CsRb3Sr4Sb4 (I4mm)

CsRb3Sr4Sb4 was built from RbSrSb (P4/nmm; itself a constructed crystal) by replacing 25% of the Rb by Cs in an ordered pattern.

The DFT code relaxed the cell in HSE06, with the DFT code's soft PAW datasets, plane waves to 420 eV, Gaussian smearing of 0.02 eV, and energies, forces and stresses corrected to twice the k-points along each axis by r2SCAN's change. A copy was also relaxed with r2SCAN and the machine-learned potential PET-OMAD-S.

Computing times, on virtual CPUs of a shared AMD EPYC server
Method | k-points | One run
HSE06 | 3×3×3 | 61 s on 4 CPUs
r2SCAN | 4×4×4 | 1.7 min on 1 CPU
PET-OMAD-S | n/a | under 1 s on 1 CPU
One run is the wall time to compute the 12-atom cell from scratch, at fixed geometry with those k-points, plus any analysis of its bands, orbitals and charges, which differs between methods. Semilocal runs correct the energies, forces and stresses of HSE06 for a coarse k-mesh, and a single run's time leaves them out.

Spin-orbit coupling is left out of the properties listed below, though the crystal holds Sb.

Property | HSE06 | r2SCAN | PET-OMAD-S
Band gap (eV) | 1.74 | 1.63 | n/a
Formation energy (eV/atom) | −0.887 | −0.978 | −0.778
Volume per atom (Å³) | 46.75 | 46.69 | 44.70
Bulk modulus (GPa) | 16 | 16 | 16
Harmonic-mean electron mass (m_e) | 0.228 | 0.249 | n/a
Harmonic-mean hole mass (m_e) | 0.91 | 0.95 | n/a

In HSE06 the gap is indirect. PBEsol in a DFT program disagrees on the band gap, giving 1.17 eV.

At 0 K, PBEsol in a DFT program finds no imaginary vibration at the zone centre.

data_CsRb3Sr4Sb4
_symmetry_space_group_name_H-M 'I4mm'
_symmetry_Int_Tables_number 107
_cell_length_a 8.045
_cell_length_b 8.045
_cell_length_c 17.336
_cell_angle_alpha 90
_cell_angle_beta 90
_cell_angle_gamma 90
loop_
_atom_site_label
_atom_site_fract_x
_atom_site_fract_y
_atom_site_fract_z
Cs1 0 0 0.936
Rb1 0 0 0.4357
Rb2 0 0.5 0.0634
Sr1 0.2503 0.2503 0.25
Sb1 0 0 0.1527
Sb2 0 0 0.6492
Sb3 0 0.5 0.3497